Relaxed point defects in ScZr2V3N3 (P4/nmm)

Each is one defect in a periodic cell, named by the atoms that it adds and removes. Nearby atoms may have rearranged, and its site needn't be the most stable one. Unless it was free, the lattice is the bulk crystal's, which may come from another functional.

One interstitial H atom (HN24Sc8V24Zr16), relaxed in r2SCAN with the lattice free:
73
Lattice="0.0047 -6.3928 0 6.3958 6.3881 0 -15.9894 -15.9702 22.3289" pbc="T T T"
V 0.813 -2.407 0.509
V 0.811 0.805 0.509
V 4.011 0.818 0.52
V 4.009 3.967 0.52
Zr -0.785 -3.997 2.488
Zr -0.785 -0.8 2.497
Zr 2.409 -0.803 2.497
Zr 2.409 2.394 2.488
N 0.813 -2.4 2.581
N 0.811 0.797 2.581
N 4.011 0.794 2.581
N 4.009 3.992 2.581
Sc -2.385 -5.592 4.802
N -0.786 -3.997 4.81
Sc -2.387 -2.398 4.802
Sc 0.813 -2.401 4.802
N -0.787 -0.8 4.807
N 2.411 -0.803 4.807
Sc 0.811 0.798 4.802
N 2.41 2.394 4.81
N -2.385 -5.594 7.012
N -2.387 -2.397 7.012
N 0.813 -2.4 7.013
N 0.811 0.797 7.013
Zr -3.984 -7.191 7.106
Zr -3.986 -3.994 7.107
Zr -0.786 -3.997 7.107
Zr -0.788 -0.8 7.106
V -5.582 -8.788 9.097
V -5.585 -5.591 9.097
V -2.385 -5.594 9.096
V -2.387 -2.396 9.096
V -7.182 -10.385 10.422
V -7.184 -7.188 10.422
V -3.984 -7.191 10.422
V -3.986 -3.994 10.422
V -5.582 -8.788 11.85
V -5.585 -5.591 11.85
V -2.384 -5.593 11.85
V -2.387 -2.398 11.85
V -7.181 -10.385 13.176
V -7.184 -7.188 13.175
V -3.984 -7.191 13.175
V -3.987 -3.994 13.176
Zr -8.78 -11.982 15.164
Zr -8.783 -8.785 15.164
Zr -5.583 -8.787 15.164
Zr -5.585 -5.592 15.164
N -10.379 -13.579 15.259
N -10.382 -10.382 15.26
N -7.181 -10.385 15.26
N -7.184 -7.188 15.259
N -11.978 -15.174 17.468
Sc -10.378 -13.579 17.468
N -11.981 -11.981 17.468
N -8.78 -11.982 17.461
Sc -10.38 -10.382 17.468
Sc -7.183 -10.385 17.468
N -8.783 -8.785 17.461
Sc -7.185 -7.188 17.468
N -13.574 -16.773 19.689
N -13.579 -13.576 19.693
N -10.38 -13.579 19.693
N -10.385 -10.382 19.689
Zr -11.978 -15.171 19.774
Zr -11.981 -11.984 19.774
Zr -8.78 -11.987 19.779
Zr -8.783 -8.78 19.779
V -13.66 -16.772 21.751
V -13.57 -13.576 21.77
V -10.389 -13.579 21.77
V -10.298 -10.383 21.751
H -11.977 -16.774 22.089
